Relaxed surfaces of GeCu3S4 (I-42m)

Miller indices refer to the conventional cell with roughly a = 5.2 Å, c = 10.4 Å. A slab's termination, or an adsorbate's site, needn't be the most stable one. Unless it was free, the lattice is the bulk crystal's, which may come from another functional.

A (101) slab (18 Cu, 6 Ge and 24 S atoms), relaxed in r2SCAN+rVV10 with the first 18 atoms held:
48
Lattice="6.3991 0 0 -2.1615 9.5136 0 0 0 28.1267" pbc="T T F"
Cu 4.28 3.794 11.732
Cu 0 8.551 11.732
S 1.088 0.948 12.319
S 3.206 5.705 12.319
Cu 5.361 0.462 12.898
Cu 1.081 5.219 12.898
S 4.289 2.357 13.489
S 0.009 7.114 13.489
Ge 2.162 1.887 14.063
Ge 4.28 6.644 14.063
S 1.088 3.784 14.638
S 3.206 8.54 14.638
Cu 5.361 3.313 15.229
Cu 1.081 8.069 15.229
S 2.182 0.461 15.808
S 4.3 5.218 15.808
Cu 2.162 4.738 16.394
Cu -2.119 9.495 16.394
S 3.246 0.37 7.496
S -0.962 4.726 7.568
Cu 1.617 7.889 7.947
Cu 3.562 4.419 8.571
S 0.033 1.408 8.709
Cu -0.703 9.2 8.659
S 2.07 6.023 8.842
Ge 4.357 0.988 9.341
Ge -0.087 5.562 9.356
S 3.196 2.817 10.033
S -1.098 7.519 10.013
Cu 1.038 2.296 10.493
Cu 3.136 7.122 10.528
S 2.141 9.055 11.122
S 0.025 4.213 11.179
S 5.304 1.852 16.93
S 1.125 6.676 17.015
Cu 3.215 1.339 17.625
Cu -0.987 6.09 17.613
S 2.054 3.233 18.101
S 4.362 8.031 18.107
Ge -0.065 2.683 18.769
Ge 2.211 7.673 18.776
S 5.199 4.567 19.312
S 3.331 0.008 19.406
Cu 2.94 4.632 19.522
Cu -1.012 9.426 19.487
Cu 0.506 5.543 20.127
S -0.06 1.393 20.5
S 2.36 6.445 20.645

A (101) slab (9 Cu, 3 Ge and 12 S atoms), relaxed in r2SCAN+rVV10 with the first 8 atoms held:
24
Lattice="5.2073 0 0 -2.6037 5.8454 0 0 0 27.54" pbc="T T F"
Cu 0 2.366 11.732
S 3.899 0.608 12.319
Cu 2.604 4.709 12.898
S 1.309 2.959 13.489
Ge 2.604 1.207 14.063
S -1.295 5.299 14.638
Cu 0 3.549 15.229
S 3.899 1.805 15.808
S 3.565 2.885 7.433
Cu -0.06 4.216 7.882
Cu -0.242 1.597 8.553
S 1.467 5.382 8.778
Ge 2.642 3.551 9.376
S 1.363 1.803 10.013
Cu 2.66 0.012 10.502
S -1.279 4.149 11.139
Cu 0.026 0.05 16.413
S 1.299 4.146 16.959
Cu 2.667 2.461 17.606
S 1.36 0.683 18.117
Ge 0.056 4.732 18.794
S -1.28 3.052 19.361
Cu -0.354 1.067 19.471
S 1.341 5.232 20.465

A (001) slab (9 Cu, 3 Ge and 12 S atoms), relaxed in r2SCAN+rVV10:
24
Lattice="5.2073 0 0 0 5.2073 0 0 0 29.8406" pbc="T T F"
Cu 0 2.604 8.138
S 3.682 1.178 8.326
S 1.526 4.03 8.326
Cu 0 0 9.583
Ge 2.604 2.604 9.661
S 1.286 1.31 11.007
S 3.922 3.897 11.007
Cu 2.604 0 12.267
Cu 0 2.604 12.304
S 3.906 1.292 13.607
S 1.302 3.915 13.607
Ge 0 0 14.92
Cu 2.604 2.604 14.92
S 1.302 1.292 16.234
S 3.906 3.915 16.234
Cu 0 2.604 17.537
Cu 2.604 0 17.574
S 3.922 1.31 18.834
S 1.286 3.897 18.834
Ge 2.604 2.604 20.179
Cu 0 0 20.258
S 1.526 1.178 21.515
S 3.682 4.03 21.515
Cu 0 2.604 21.703

A (110) slab (9 Cu, 3 Ge and 12 S atoms), relaxed in r2SCAN+rVV10 with the first 8 atoms held:
24
Lattice="6.3991 0 0 -2.1615 6.0229 0 0 0 23.355" pbc="T T F"
Cu 3.2 0 10.762
S 3.193 2.256 10.752
Cu -1.081 3.011 10.762
S -1.088 5.267 10.771
Ge 0 0 12.603
S -0.02 2.253 12.603
Cu 2.119 3.011 12.603
S 2.11 5.281 12.603
S 3.094 2.325 7.008
S -0.989 5.198 6.953
Cu 2.961 0.194 7.544
Cu 5.055 3.171 7.544
Cu -2 5.909 8.774
S 0.022 2.196 8.945
Ge 2.136 3 8.895
S 2.179 5.26 8.945
S -1.086 5.266 14.414
S 3.22 2.237 14.472
Cu -1.002 2.98 14.553
Cu 1.094 5.96 14.553
Cu 6.054 0.242 15.802
Ge 1.772 3.256 15.777
S -0.034 2.306 16.525
S 2.056 5.276 16.525

A (112) slab (12 Cu, 4 Ge and 16 S atoms), relaxed in r2SCAN+rVV10 with the first 16 atoms held:
32
Lattice="6.3991 0 0 0 7.3643 0 0 0 23.9324" pbc="T T F"
S 2.128 0 10.097
S 5.325 1.831 10.084
S 2.139 3.682 10.081
S 5.325 5.533 10.084
Ge 0 0 10.839
Cu 3.2 1.841 10.839
Cu 0 3.682 10.839
Cu 3.2 5.523 10.839
S 0.02 0 13.093
S 3.206 1.851 13.095
S 0.009 3.682 13.109
S 3.206 5.514 13.095
Cu 4.28 0 13.851
Cu 1.081 1.841 13.851
Ge 4.28 3.682 13.851
Cu 1.081 5.523 13.851
S 1.094 1.863 7.043
S 1.094 5.501 7.043
S 4.25 3.682 7.063
S 4.283 0 7.209
Cu 2.181 0 7.781
Cu 5.337 1.831 7.787
Ge 2.134 3.682 7.802
Cu 5.337 5.533 7.787
S 4.099 0 16.132
S 1.108 1.765 16.142
S 4.315 3.682 16.119
S 1.108 5.6 16.142
Cu 5.351 1.747 16.301
Cu 2.121 3.682 16.297
Cu 5.351 5.617 16.301
Ge 2.096 0 17.356

A (102) slab (18 Cu, 6 Ge and 24 S atoms), relaxed in r2SCAN+rVV10:
48
Lattice="5.2073 0 0 0 14.7656 0 0 0 23.3849" pbc="T T F"
S 3.959 12.966 6.805
S 3.87 9.37 6.875
S 3.849 1.865 7.03
S 4.078 5.643 6.973
Cu 4.887 3.746 7.524
Cu 4.914 0.006 7.586
Cu 4.874 7.544 7.558
Ge 4.875 11.16 7.553
Cu 2.799 5.599 8.773
Cu 2.793 12.977 8.775
S 1.411 0.022 8.943
Ge 2.645 1.901 8.886
S 1.378 3.786 8.934
Cu 2.662 9.231 8.87
S 1.376 11.152 8.919
S 1.359 7.381 8.952
Cu 0.033 0.045 10.744
S 3.934 1.917 10.752
Cu 0.069 3.752 10.782
S 3.923 5.574 10.764
Ge 0.035 7.406 10.802
S 3.967 9.26 10.751
Cu 0.064 11.119 10.79
S 3.935 12.951 10.753
S 1.319 0.046 12.621
Cu 2.672 1.869 12.603
S 1.33 3.704 12.633
Cu 2.637 5.576 12.641
S 1.331 7.435 12.632
Cu 2.668 9.267 12.595
S 1.363 11.126 12.634
Ge 2.638 12.98 12.583
S 4.015 5.598 14.442
S 3.963 13.005 14.433
S 3.982 1.834 14.451
Ge 0.041 3.719 14.499
S 3.979 9.234 14.466
Cu 0.058 11.155 14.515
Cu 0.195 0.021 14.612
Cu 0.19 7.41 14.61
Cu 2.311 5.615 15.799
Ge 2.271 9.226 15.832
Cu 2.27 12.842 15.827
Cu 2.283 1.874 15.86
S 1.245 3.755 16.355
S 1.474 14.744 16.411
S 1.266 11.016 16.509
S 1.356 7.42 16.58

A (213) slab (18 Cu, 6 Ge and 24 S atoms), relaxed in r2SCAN+rVV10 with the first 18 atoms held:
48
Lattice="6.3991 0 0 2.1188 11.4495 0 0 0 25.5198" pbc="T T F"
Cu 5.361 0.192 10.702
S 1.088 3.953 10.944
Cu 2.162 1.968 11.186
S 4.289 5.716 11.439
Cu 5.361 3.745 11.67
S 7.487 7.487 11.907
Ge 2.162 5.521 12.155
S 4.3 9.273 12.392
Cu 5.361 7.297 12.639
S 7.487 11.058 12.881
Cu 2.162 9.073 13.123
S 2.171 1.371 13.376
Cu 5.361 10.85 13.607
S 5.368 3.142 13.844
Ge 6.442 1.176 14.092
S 2.182 4.928 14.329
Cu 3.242 2.952 14.576
S 5.368 6.713 14.818
S 3.362 1.523 6.801
S 6.51 3.005 7.504
S 3.32 4.832 7.99
Cu 6.004 11.334 8.031
Cu 1.544 1.391 8.094
Ge 4.402 2.911 8.233
S 6.49 6.437 8.625
Cu 1.177 4.547 8.728
S 3.271 8.313 8.894
Cu 4.408 6.365 9.219
S 6.418 9.951 9.579
Cu 7.579 7.987 9.685
S 1.087 0.347 9.975
Ge 4.245 9.785 10.211
S 4.313 2.181 10.413
Cu 6.441 4.718 15.093
S 2.095 8.377 15.291
Cu 3.271 6.459 15.607
S 5.363 10.243 15.81
Cu 3.193 10.098 15.976
Ge 6.391 8.249 16.15
S 0.129 0.614 16.29
Cu 4.335 0.552 16.499
S 3.323 2.454 16.809
Cu 1.154 2.461 16.937
S 6.439 4.263 17.322
S 3.328 5.993 17.792
Cu 1.16 6.07 17.957
Ge 4.298 4.015 18.243
S 6.324 7.834 18.261

A (111) slab (18 Cu, 6 Ge and 24 S atoms), relaxed in r2SCAN+rVV10 with the first 20 atoms held:
48
Lattice="7.3643 0 0 -3.6821 11.0958 0 0 0 24.1278" pbc="T T F"
Cu 1.841 1.858 10.111
Cu 5.523 1.858 10.111
S -1.831 8.635 10.543
S 1.831 8.635 10.543
Ge 0 9.874 10.979
Cu 3.682 9.874 10.979
S 0 5.562 11.424
S 3.682 5.568 11.406
Cu -1.841 6.794 11.848
Cu 1.841 6.794 11.848
S 1.831 2.476 12.28
S 5.533 2.476 12.28
Ge 0 3.715 12.716
Cu 3.682 3.715 12.716
S 0 10.505 13.143
S 3.682 10.499 13.161
Cu 1.841 0.636 13.584
Cu 5.523 0.636 13.584
S -1.851 7.413 14.017
S 1.851 7.413 14.017
S -1.867 9.8 6.909
S 1.867 9.8 6.909
Cu 0 10.521 7.838
Ge 3.682 10.573 7.785
S 3.682 6.698 7.924
S 0 6.781 8.048
Cu -1.835 7.932 8.35
Cu 1.835 7.932 8.35
S 1.865 3.686 8.757
S 5.499 3.686 8.757
Cu 0 4.932 9.193
Ge 3.682 4.89 9.227
S 0 0.641 9.659
S 3.682 0.622 9.706
Ge 3.682 8.642 14.47
Cu 0 8.712 14.625
Cu 1.933 5.403 14.833
Cu 5.431 5.403 14.833
S 0 4.32 14.916
S 3.682 4.131 14.974
Cu 0 2.239 15.67
S 1.907 1.198 15.794
S 5.458 1.198 15.794
Cu -1.715 10.208 16.477
Cu 1.715 10.208 16.477
Ge 3.682 2.492 16.648
S 3.682 9.179 16.614
S 0 8.964 16.83
